Relaxed structures from a DFT study of an O dangling bond (backed by one Al) near the interface of amorphous Al2O3 on monolayer MoS2

They can include metastable forms and reference structures, such as a clean host or a free molecule. Learned potentials proposed many of the starting structures, and made any amorphous part.

A periodic cell (Al120H15Mo32O188S64, net moment 1 μB), relaxed in HSE06+D3(BJ):
419
Lattice="12.6898 10.9897 0 -12.6898 10.9897 0 0 0 19.6064" pbc="T T T"
S 1.179 11.676 1.242
S -3.514 3.536 1.43
S -5.119 6.286 1.429
S -1.947 6.271 1.418
S 1.224 6.269 1.418
S 4.405 6.269 1.41
S -3.545 9.031 1.405
S -0.389 8.989 1.377
S 2.82 8.986 1.361
S 5.994 9.025 1.397
S 9.173 9.044 1.434
S -5.139 11.786 1.427
S -1.978 11.799 1.383
S 4.42 11.803 1.352
S 7.593 11.787 1.414
S -6.71 14.53 1.432
S -3.544 14.545 1.418
S -0.371 14.577 1.422
S 2.836 14.586 1.421
S 6.003 14.553 1.405
S -5.114 17.275 1.425
S -1.942 17.299 1.444
S 4.399 17.3 1.445
S -0.351 3.532 1.461
S 2.83 3.545 1.461
S -9.878 9.046 1.492
S -6.72 9.037 1.453
S -11.438 11.778 1.531
S -8.299 11.778 1.466
S 10.762 11.781 1.467
S 1.23 17.316 1.471
S -0.347 20.03 1.496
Mo 2.798 10.853 2.84
Mo -1.953 8.112 2.941
Mo 1.219 8.116 2.921
Mo 4.401 8.112 2.929
Mo -0.367 10.849 2.872
Mo -3.534 10.868 2.942
Mo 5.978 10.869 2.921
Mo -1.946 13.621 2.936
Mo 1.239 13.636 2.945
Mo 4.407 13.622 2.918
Mo -1.942 2.626 2.994
Mo 1.246 2.645 3.011
Mo -3.526 5.369 2.964
Mo -0.356 5.38 2.971
Mo 2.819 5.387 2.967
Mo 5.984 5.375 2.966
Mo -8.283 8.12 3.009
Mo -5.114 8.124 2.96
Mo 7.572 8.128 2.95
Mo -9.857 10.869 3.038
Mo -6.7 10.87 2.99
Mo 9.156 10.869 2.98
Mo 12.326 10.872 3.029
Mo -8.278 13.621 2.992
Mo -5.118 13.621 2.964
Mo 7.573 13.621 2.952
Mo -3.528 16.366 2.968
Mo -0.359 16.386 2.988
Mo 2.822 16.386 2.987
Mo 5.984 16.364 2.97
Mo -1.955 19.115 2.997
Mo 1.23 19.119 3.032
S 2.802 9.062 4.432
S 1.227 11.763 4.387
S 4.363 11.772 4.422
S -3.543 3.544 4.51
S -0.349 3.563 4.519
S 2.838 3.578 4.521
S -5.11 6.292 4.496
S -1.948 6.299 4.496
S 1.228 6.319 4.497
S 4.401 6.311 4.498
S -6.679 9.036 4.527
S -3.521 9.043 4.487
S -0.357 9.049 4.452
S 5.969 9.049 4.471
S 9.133 9.039 4.516
S -11.463 11.805 4.548
S -8.261 11.798 4.548
S -5.095 11.788 4.504
S -1.923 11.778 4.451
S 7.543 11.787 4.487
S 10.723 11.794 4.541
S -6.689 14.542 4.516
S -3.519 14.523 4.496
S -0.344 14.517 4.479
S 2.828 14.522 4.477
S 5.974 14.517 4.487
S -5.118 17.291 4.495
S -1.959 17.276 4.522
S 1.228 17.27 4.546
S 4.413 17.269 4.535
S -9.861 9.029 4.569
S -0.378 20.023 4.559
H 1.805 10.767 6.571
H -10.889 10.86 6.601
H -4.44 6.873 6.749
H -4.41 17.913 6.78
H 8.695 12.683 6.941
H -3.674 13.402 7.185
O -1.462 3.638 7.286
H -9.628 13.436 7.34
H 3.071 13.428 7.337
O 2.103 2.766 7.386
O 2.133 10.984 7.449
O 2.103 13.717 7.389
O -1.443 14.667 7.355
O -10.594 11.058 7.494
O -1.159 6.645 7.735
O -4.3 6.954 7.703
O -2.259 9.219 7.671
O 10.433 9.294 7.7
O -1.156 17.725 7.724
O -4.269 17.989 7.734
O -0.522 0.799 7.808
O 9.196 12.675 7.756
O 4.575 13.138 7.813
O -8.106 13.191 7.798
O 0.599 8.997 7.905
O -0.475 11.75 7.864
O -3.331 12.852 7.893
O 0.616 20.019 7.893
Al -1.731 2.13 8.024
O -6.152 15.7 8.029
O 6.459 15.682 8.019
O 3.764 4.958 8.084
O 0.949 5.456 8.07
O 3.683 15.882 8.147
Al -0.821 16.036 8.148
O 0.938 16.456 8.114
Al -0.797 4.939 8.174
Al -2.583 7.622 8.188
Al -0.842 9.985 8.247
Al 1.216 12.39 8.245
Al -1.503 13.194 8.235
Al -2.577 18.691 8.226
Al -0.813 21.017 8.246
Al 1.137 1.487 8.264
Al 0.605 7.241 8.328
O 2.592 7.691 8.319
Al 0.641 18.265 8.331
O 2.586 18.699 8.345
Al 2.13 4.228 8.432
O -8.299 10.052 8.424
Al 5.088 14.71 8.429
Al -7.547 14.75 8.417
Al -10.329 9.52 8.477
Al 2.357 9.475 8.486
O 4.418 10.026 8.46
Al 2.031 15.134 8.52
Al -5.729 6.199 8.607
Al 7.008 6.223 8.643
O -7.239 7.266 8.587
O 5.499 7.282 8.624
Al 5.025 11.725 8.74
Al -7.657 11.755 8.69
Al 3.84 6.57 8.786
Al 3.798 17.515 8.783
O -5.992 12.239 9.13
O 0.355 2.917 9.237
O 6.691 12.198 9.18
O 0.357 13.862 9.212
Al -7.347 8.865 9.356
Al 5.38 8.871 9.413
Al -4.271 12.567 9.396
Al 8.443 12.55 9.41
O 2.198 12.178 9.701
O -10.545 12.255 9.708
O -2.149 2.072 9.767
O -1.248 4.857 9.895
O -2.724 7.284 9.886
O -1.26 15.97 9.88
O -2.717 18.367 9.93
O 0.075 7.41 10.035
O -0.816 10.036 10.034
O -1.913 13.065 9.996
O 0.095 18.444 10.025
O -0.775 21.092 10.04
O 2.563 3.962 10.119
O -3.465 11.19 10.144
O -5.993 9.528 10.205
O -10.682 9.815 10.246
O 9.176 11.128 10.18
O 5.107 14.496 10.219
O -7.54 14.558 10.213
O 2.47 14.827 10.201
O -5.261 6.33 10.309
O 6.735 9.474 10.299
O 2.014 9.738 10.262
O -5.214 17.33 10.346
O 3.572 6.334 10.545
O -7.985 11.71 10.483
O 3.549 17.262 10.54
Al 1.547 2.655 10.633
O 4.708 11.638 10.555
Al -1.02 3.203 10.668
Al -1.313 6.439 10.737
Al 1.441 13.451 10.695
O -4.787 13.721 10.65
O 7.88 13.702 10.65
Al -1.063 14.443 10.736
Al -1.584 11.428 10.836
Al 10.936 11.402 10.78
Al -1.3 17.545 10.783
O -8.206 8.709 10.884
O 4.49 8.722 10.924
Al 0.407 8.954 10.926
Al -9.708 11.298 10.933
Al 6.081 13.043 10.879
Al -6.608 13.07 10.862
Al 0.44 19.972 10.917
Al -4.627 10.26 11.022
Al 2.973 11.223 10.987
Al 3.891 4.638 11.129
Al 8.068 10.225 11.146
Al 3.845 15.547 11.123
Al -3.9 7.244 11.283
O -0.338 1.367 11.364
Al -3.884 18.284 11.354
O 0.048 12.014 11.455
Al 3.281 18.667 11.635
Al 3.243 7.727 11.658
O -3.694 8.962 11.736
Al -7.213 10.116 11.715
O 0.428 3.474 11.82
Al -6.001 5.755 11.792
Al 5.47 10.1 11.774
Al -5.975 16.749 11.812
O 9.028 8.972 11.891
O 0.341 14.352 11.873
O -2.249 3.584 12.037
O -5.777 11.335 11.958
O 6.905 11.305 12.032
O -2.622 6.304 12.082
O -10.256 12.835 12.116
Al -3.986 14.259 12.092
Al 8.706 14.252 12.068
O -2.277 14.68 12.07
O -2.583 17.365 12.127
O 1.627 19.059 12.133
O 1.573 8.068 12.171
O 2.455 12.759 12.199
O 5.19 5.134 12.317
O -0.292 5.863 12.285
O 5.174 16.094 12.297
O -0.26 16.815 12.261
O -0.771 19.543 12.314
O -0.818 8.584 12.356
O -8.925 10.531 12.394
O 3.733 10.454 12.48
O -2.201 10.989 12.504
O 10.456 10.96 12.497
O -6.949 13.428 12.621
O 5.74 13.42 12.635
O -5.111 4.467 12.672
O 2.736 4.563 12.651
O -5.081 6.942 12.723
O -5.119 15.45 12.704
O 2.733 15.486 12.659
O 7.607 6.938 12.771
Al 0.548 1.775 12.854
Al -2.37 9.262 12.919
Al 0.623 12.644 12.99
Al 0.858 4.617 13.106
Al -1.879 5.023 13.065
O -6.624 9.195 13.143
Al 10.438 9.264 13.08
Al 0.86 15.547 13.124
Al -1.88 16.086 13.126
Al 0.333 18.287 13.123
Al 0.253 7.335 13.167
O 6.043 9.173 13.218
O -3.993 12.934 13.221
O 8.664 12.939 13.207
O 3.833 7.299 13.342
O 3.877 18.267 13.312
Al 3.033 2.87 13.614
O -11.475 11.194 13.647
Al -5.741 12.398 13.602
Al 6.938 12.392 13.63
Al 3.068 13.841 13.64
Al -2.494 12.185 13.736
Al 10.168 12.194 13.684
Al -6.75 14.956 13.698
Al 5.958 14.957 13.69
Al -9.734 10.987 13.822
Al 2.999 10.983 13.93
O 1.267 11.171 13.933
Al 3.226 5.76 14.032
Al 3.257 16.726 14.006
O -0.846 1.702 14.074
O 1.316 3.019 14.126
Al -4.678 5.867 14.072
Al -7.914 8.571 14.125
Al -4.724 16.857 14.13
O 1.429 17.012 14.128
O 1.385 6.046 14.173
Al 4.729 8.567 14.191
O -0.816 12.678 14.165
O 1.34 13.984 14.182
O -0.65 4.487 14.308
O -3.171 4.905 14.301
O -0.647 15.48 14.333
O -3.191 15.944 14.333
O -3.402 8.938 14.385
O 4.184 4.022 14.487
O 9.311 8.77 14.493
O 4.213 15.026 14.489
O -9.149 12.432 14.639
O -0.73 18.277 14.643
O -0.8 7.305 14.729
Al -5.324 9.318 14.715
O 3.628 12.443 14.679
O -6.234 5.411 14.789
Al 7.306 9.299 14.762
O -5.874 11.068 14.772
O 6.783 11.064 14.812
O -5.955 13.757 14.817
O 6.742 13.765 14.826
O -6.281 16.383 14.822
O -1.144 20.879 14.825
O -9.175 9.669 14.875
Al 0.097 0.111 15
O 3.475 9.645 14.997
O -1.076 9.918 15.077
O 9.627 11.561 15.188
Al 0.13 11.126 15.259
O -3.016 11.589 15.252
Al -0.238 2.97 15.374
O -6.793 8.415 15.449
O 5.859 8.392 15.511
Al -0.246 13.974 15.451
Al -0.067 5.782 15.664
O -4.289 6.733 15.653
Al -0.094 16.794 15.668
O -4.373 17.69 15.745
O 3.486 6.001 15.826
Al -2.605 7.2 15.775
O 3.508 17.007 15.799
Al -2.723 18.278 15.762
Al -0.294 19.522 15.939
Al -2.898 4.461 16.023
Al -2.813 9.927 15.984
Al 9.865 9.943 16.004
O 1.017 20.757 16.039
Al -0.305 8.554 16.104
Al -2.928 15.5 16.059
O 0.367 1.411 16.202
O -2.016 2.938 16.225
Al 4.274 4.467 16.247
Al 4.308 15.491 16.244
O -2.04 13.969 16.276
O -1.785 5.755 16.44
Al -9.964 9.675 16.444
O -4.595 9.785 16.41
O 8.084 9.778 16.42
O 0.356 12.441 16.428
Al -8.773 12.56 16.382
Al 3.971 12.606 16.422
O -1.827 16.829 16.405
O 0.547 4.249 16.462
O 0.986 9.835 16.468
O 0.537 15.281 16.491
Al -5.698 5.678 16.557
O 0.828 7.161 16.625
Al 2.746 9.699 16.604
Al -5.773 11.164 16.609
Al 6.927 11.18 16.641
Al -5.821 13.895 16.579
Al 6.902 13.913 16.585
Al -5.744 16.647 16.606
O 0.826 18.159 16.597
Al -3.002 12.543 16.707
Al 9.714 12.513 16.658
O -1.922 19.503 16.737
O 3.213 3.144 16.824
O -4.471 4.297 16.771
O -1.993 8.471 16.802
O -7.116 12.45 16.843
O 3.241 14.18 16.828
O -4.503 15.265 16.793
O 5.619 12.488 16.902
O 5.796 15.258 17.04
Al 2.496 6.759 17.131
Al -7.242 8.245 17.137
O -4.694 12.579 17.148
O 8.034 12.591 17.128
O -6.932 15.225 17.057
Al 2.5 17.774 17.079
Al 5.432 8.232 17.206
O -9.847 11.324 17.18
O 2.921 11.384 17.231
O -9.185 8.306 17.261
O 3.506 8.277 17.356
O -2.251 11.143 17.508
O 10.4 11.107 17.457
Al 1.825 3.947 17.605
O -6.46 6.837 17.622
Al -11.507 11.893 17.648
Al 1.854 15 17.599
O 6.186 6.806 17.687
O -6.887 9.952 17.656
O 5.793 9.957 17.679
Al 1.301 11.936 17.83
H 11.212 10.956 17.979
O 2.462 5.414 18.203
O 2.492 16.466 18.191
H -7.446 10.408 18.287
H 5.285 10.411 18.355
H -2.335 10.863 18.419
O 1.31 2.484 18.53
O 0.128 21.833 18.494
O 1.372 13.591 18.585
H 0.285 21.218 19.207
H 0.711 2.601 19.28
O 1.007 11.034 19.337
H 0.818 13.753 19.362

A periodic cell (Al120H15Mo32O188S64, charge -1), relaxed in HSE06+D3(BJ):
419
Lattice="12.6898 10.9897 0 -12.6898 10.9897 0 0 0 19.6064" pbc="T T T"
S -3.852 3.998 1.549
S -5.446 6.748 1.538
S -2.274 6.756 1.532
S 0.909 6.756 1.531
S 4.082 6.753 1.548
S -7.038 9.505 1.547
S -3.861 9.507 1.532
S -0.692 9.5 1.527
S 2.506 9.49 1.54
S -2.279 12.249 1.541
S 4.078 12.241 1.542
S -5.455 12.254 1.549
S -3.864 14.998 1.549
S -0.683 15.002 1.533
S 2.496 14.999 1.548
S 5.662 14.989 1.541
S 4.077 17.743 1.535
S 0.896 17.755 1.54
S 0.887 1.266 1.638
S -0.673 4.004 1.554
S 2.491 4.01 1.575
S 7.242 6.754 1.561
S -10.207 9.505 1.562
S 5.661 9.498 1.559
S 8.831 9.504 1.565
S 0.895 12.224 1.585
S 7.249 12.245 1.558
S 10.421 12.245 1.572
S -8.627 12.253 1.56
S -7.038 14.997 1.557
S -2.283 17.755 1.554
S -0.713 20.489 1.588
Mo -2.264 3.098 3.098
Mo 0.905 3.114 3.127
Mo -3.855 5.836 3.075
Mo -0.682 5.85 3.072
Mo 5.655 5.833 3.099
Mo 2.49 5.85 3.085
Mo -8.612 8.575 3.085
Mo -5.442 8.588 3.07
Mo -2.275 8.59 3.072
Mo 0.897 8.588 3.064
Mo 4.079 8.577 3.095
Mo 7.247 8.589 3.098
Mo -10.197 11.333 3.112
Mo -7.036 11.334 3.091
Mo -3.865 11.333 3.079
Mo -0.701 11.32 3.082
Mo 2.498 11.32 3.082
Mo 5.657 11.333 3.093
Mo 8.829 11.333 3.106
Mo 11.99 11.328 3.124
Mo -8.616 14.082 3.105
Mo -5.448 14.081 3.092
Mo -2.267 14.083 3.078
Mo 0.904 14.089 3.082
Mo 4.074 14.076 3.082
Mo 7.245 14.081 3.089
Mo -3.858 16.823 3.091
Mo -0.685 16.831 3.076
Mo 2.488 16.835 3.071
Mo 5.655 16.821 3.078
Mo -2.284 19.573 3.115
Mo 0.89 19.572 3.096
S -3.857 4.013 4.628
S -0.684 4.044 4.62
S 2.497 4.039 4.64
S -5.443 6.757 4.604
S -2.274 6.763 4.606
S 0.897 6.77 4.614
S 4.071 6.752 4.636
S 7.247 6.752 4.627
S -10.2 9.476 4.618
S -7.024 9.495 4.62
S -3.859 9.501 4.614
S -0.688 9.494 4.612
S 2.478 9.483 4.605
S 5.657 9.504 4.636
S 8.822 9.504 4.65
S -8.612 12.246 4.639
S -5.445 12.246 4.627
S -2.273 12.249 4.614
S 0.893 12.245 4.608
S 4.067 12.246 4.621
S 7.238 12.255 4.636
S 10.411 12.261 4.646
S -7.029 14.992 4.639
S -3.85 14.987 4.628
S -0.674 15.005 4.599
S 2.488 15.012 4.609
S 5.653 14.994 4.622
S -2.272 17.731 4.629
S 0.901 17.737 4.622
S 4.073 17.734 4.62
S 0.897 1.266 4.652
S -0.689 20.479 4.652
H 1.902 10.599 6.572
H -10.781 10.651 6.567
H -4.387 6.94 6.757
H -4.402 17.936 6.79
H 8.98 13.136 7.141
H -3.64 13.265 7.163
H -9.499 13.326 7.336
H 3.193 13.311 7.311
O 2.224 13.612 7.335
O -1.39 14.548 7.336
O 2.221 2.637 7.368
O -1.385 3.531 7.352
O -10.467 10.906 7.439
O 2.228 10.885 7.429
O -2.158 9.138 7.636
O -1.058 6.579 7.691
O -4.194 6.886 7.702
O 10.523 9.151 7.651
O -1.068 17.587 7.701
O -4.204 17.89 7.735
O -0.389 0.658 7.822
O -0.387 11.644 7.82
O 4.682 13.034 7.779
O -8.005 13.057 7.783
O 0.717 19.889 7.849
O 0.715 8.898 7.867
O -3.275 12.712 7.856
O 9.383 12.66 7.868
O -6.09 15.581 8.034
O 6.596 15.568 8.014
O 1.037 16.338 8.034
O 3.815 4.806 8.126
Al -0.713 4.893 8.129
O 1.042 5.341 8.061
O 3.816 15.789 8.08
Al -0.72 15.898 8.127
Al 1.295 1.326 8.22
Al -1.498 2.038 8.171
Al -2.479 7.551 8.179
Al -0.728 9.88 8.217
Al 1.307 12.297 8.2
Al -1.447 13.062 8.185
Al -2.489 18.555 8.202
Al -0.723 20.871 8.21
Al 0.738 7.147 8.303
O 2.687 7.582 8.325
Al 0.734 18.138 8.287
O 2.697 18.574 8.286
O -8.172 9.921 8.411
Al -7.477 14.619 8.421
Al 5.206 14.605 8.395
Al 2.158 15.045 8.44
Al 2.165 4.059 8.485
Al -10.215 9.381 8.451
Al 2.473 9.385 8.49
O 4.49 9.905 8.454
Al -5.601 6.094 8.602
O -7.109 7.158 8.564
O 5.569 7.158 8.613
Al -5.609 17.094 8.639
Al -7.566 11.628 8.693
Al 5.082 11.613 8.726
Al 3.924 17.416 8.741
Al 3.914 6.431 8.79
O -5.903 12.106 9.123
O 6.761 12.071 9.145
O 0.454 13.763 9.146
O 0.467 2.779 9.195
Al -7.202 8.751 9.352
Al 5.47 8.75 9.406
Al -4.183 12.433 9.383
Al 8.481 12.386 9.402
O 2.318 12.09 9.638
O -10.372 12.1 9.653
O -1.844 1.928 9.931
O -1.15 4.837 9.855
O -2.613 7.229 9.88
O -1.849 12.953 9.937
O -1.153 15.844 9.855
O -2.618 18.236 9.906
O 0.196 7.318 10.001
O -0.707 9.921 9.999
O 0.21 18.308 9.99
O -0.695 20.906 9.992
O -3.367 11.058 10.113
O 2.578 14.763 10.121
O 2.591 3.767 10.169
O -5.844 9.385 10.224
O -10.564 9.659 10.215
O 2.106 9.666 10.249
O 9.309 11.036 10.165
O -7.477 14.393 10.206
O 5.202 14.38 10.179
O -5.121 6.23 10.296
O 6.844 9.352 10.257
O -5.127 17.21 10.335
O 3.658 6.179 10.543
O -7.868 11.545 10.495
O 4.799 11.54 10.534
O 3.665 17.166 10.493
Al 1.574 2.388 10.645
Al 1.559 13.383 10.612
O -4.7 13.598 10.627
O 7.983 13.576 10.621
Al -0.945 3.283 10.672
Al -1.2 6.414 10.743
Al -0.967 14.302 10.695
Al -1.497 11.31 10.787
Al 11.191 11.284 10.802
Al 6.159 12.927 10.85
Al -1.194 17.418 10.757
O -8.078 8.587 10.866
O 4.595 8.588 10.92
Al 0.535 8.854 10.906
Al -9.601 11.139 10.933
Al -6.511 12.933 10.858
Al 0.549 19.841 10.888
Al 3.056 11.161 10.992
Al 3.954 4.47 11.119
Al -4.481 10.133 11.059
Al 8.18 10.108 11.101
Al 3.95 15.454 11.077
Al -3.774 7.184 11.306
Al -3.786 18.161 11.333
O 0.128 0.944 11.368
O 0.124 11.958 11.351
Al 3.389 18.558 11.607
Al 3.376 7.571 11.668
Al -7.091 9.987 11.71
O 0.457 3.258 11.826
Al -5.873 5.645 11.765
O -3.531 8.874 11.804
Al 5.547 9.978 11.793
O 0.454 14.269 11.805
Al -5.893 16.64 11.806
O 9.136 8.857 11.859
O -2.168 3.541 12.015
O -5.661 11.207 11.963
O 7.008 11.17 12.006
Al 8.805 14.127 12.045
O -2.181 14.556 12.03
O -2.492 6.233 12.077
O 1.705 7.926 12.13
O -10.114 12.673 12.133
O 2.563 12.715 12.073
Al -3.894 14.15 12.059
O -2.482 17.241 12.101
O 1.732 18.931 12.111
O -0.168 5.711 12.241
O 5.298 15.981 12.238
O -0.16 16.702 12.235
O 5.281 4.988 12.287
O -0.682 8.44 12.308
O -0.663 19.411 12.289
O -8.82 10.362 12.399
O -2.104 10.899 12.449
O 3.825 10.366 12.466
O 10.621 10.841 12.478
O 2.825 4.407 12.648
O -6.848 13.298 12.615
O 5.871 13.308 12.594
O 2.841 15.395 12.598
O -4.995 4.353 12.653
O -4.975 6.831 12.716
O -5.021 15.339 12.682
O 7.709 6.826 12.755
Al 0.724 1.556 12.895
Al 0.729 12.566 12.885
Al -2.155 9.198 13.044
Al -2.145 20.118 13.035
Al 0.956 4.446 13.086
Al -1.774 4.954 13.068
Al 0.399 7.184 13.124
O -6.522 9.063 13.146
Al 0.967 15.431 13.082
Al -1.774 15.957 13.093
Al 0.438 18.16 13.105
O 6.114 9.046 13.224
O -3.907 12.833 13.191
O 8.797 12.807 13.18
O 3.951 7.148 13.343
O 3.981 18.138 13.282
Al 3.178 13.714 13.546
Al -5.637 12.276 13.598
Al 7.052 12.263 13.598
Al -9.527 13.723 13.607
Al 6.067 14.839 13.647
O 1.386 11.096 13.739
Al -2.399 12.089 13.681
Al 10.291 12.052 13.677
Al -6.646 14.835 13.683
Al -9.576 10.855 13.845
O -11.31 11.036 13.765
Al 3.316 5.625 14.031
Al 3.102 10.785 13.984
O -0.726 12.584 14.046
Al 3.356 16.6 13.973
O -0.719 1.551 14.056
O 1.435 2.865 14.12
Al -4.593 5.758 14.069
O 1.483 5.897 14.139
Al -7.816 8.427 14.115
O 1.456 13.87 14.104
Al -4.619 16.739 14.111
O 1.533 16.883 14.105
Al 4.793 8.451 14.233
O -0.55 4.343 14.287
O -3.069 4.828 14.293
O -0.539 15.345 14.294
O -3.083 15.825 14.305
O -3.36 8.751 14.395
O 4.32 14.919 14.42
O 4.296 3.902 14.475
O 9.456 8.629 14.462
O 3.786 12.334 14.523
O -0.718 7.121 14.645
O -8.988 12.307 14.639
O -0.626 18.133 14.629
Al -5.243 9.186 14.701
Al 7.384 9.159 14.744
O -1.116 9.775 14.76
O -5.794 10.943 14.765
O 6.919 10.938 14.782
O -5.85 13.635 14.809
O 6.862 13.647 14.783
O -6.173 16.262 14.802
O 6.543 16.276 14.766
O -1 20.728 14.839
O -9.072 9.513 14.892
O 3.597 9.493 15.047
Al 0.218 10.897 15.028
Al -12.473 10.951 15.059
O 9.763 11.413 15.177
O -2.954 11.473 15.186
Al -0.134 2.827 15.356
O -6.699 8.268 15.443
Al -0.131 13.786 15.383
O 5.98 8.235 15.501
Al 0.014 16.621 15.641
Al 0.022 5.627 15.652
O -4.224 6.593 15.675
Al -2.546 7.081 15.734
O -4.258 17.569 15.721
Al -2.597 18.131 15.722
O 3.56 5.857 15.826
O 1.095 9.511 15.822
O 3.617 16.888 15.772
Al -0.203 8.352 15.943
Al -2.74 9.805 15.909
Al -0.185 19.36 15.937
Al -2.8 4.338 16.005
Al 9.983 9.786 15.977
Al -2.819 15.358 16.027
O 0.459 1.283 16.227
O -1.919 2.809 16.186
Al 4.385 4.349 16.236
O -1.937 13.823 16.221
Al 4.431 15.371 16.18
O 1.103 20.622 16.175
O 0.431 12.203 16.26
Al 4.125 12.507 16.259
O 0.64 4.095 16.449
O -1.703 5.643 16.419
O 8.206 9.641 16.39
O -4.504 9.667 16.399
Al -8.647 12.446 16.386
O 0.642 15.087 16.448
O -1.713 16.679 16.382
Al -5.602 5.54 16.549
Al -9.848 9.531 16.465
Al 7.015 13.772 16.549
O 0.886 6.977 16.605
Al -5.671 11.045 16.599
Al 7.039 11.039 16.618
Al 9.833 12.376 16.64
Al -5.702 13.782 16.57
Al -5.644 16.546 16.589
O 0.93 17.993 16.577
O -1.857 8.376 16.689
Al -2.892 12.402 16.657
O 3.37 14.066 16.733
O -1.814 19.349 16.731
O 3.324 3.027 16.808
O -4.368 4.156 16.752
O 5.751 12.372 16.836
O -4.394 15.152 16.773
Al 2.578 9.585 16.858
O 3.063 11.338 16.936
O -6.995 12.334 16.86
O -6.82 15.107 17.043
O 5.904 15.123 17.003
Al 2.568 6.634 17.13
Al -7.149 8.098 17.129
O -4.575 12.457 17.132
O 8.156 12.452 17.106
Al 2.598 17.602 17.072
Al 5.464 8.115 17.179
O -9.716 11.193 17.161
O -9.092 8.147 17.279
O 3.57 8.131 17.367
O -2.132 10.983 17.405
O 10.552 10.981 17.439
Al 1.924 3.823 17.598
O -6.372 6.69 17.622
O -6.799 9.81 17.637
Al 1.438 11.694 17.645
Al -11.373 11.755 17.645
Al 1.965 14.791 17.553
O 6.259 6.696 17.661
O 5.912 9.836 17.662
H 11.306 10.852 18.033
O 2.527 5.291 18.215
H 5.272 10.345 18.163
O 2.555 16.278 18.167
O 1.465 10.102 18.27
H -7.328 10.249 18.304
H -2.107 10.647 18.299
O 1.463 2.344 18.515
O 1.489 13.311 18.484
O -12.322 10.789 18.702
H 0.51 20.851 18.867
H 1.161 2.316 19.432
H 1.29 13.319 19.427
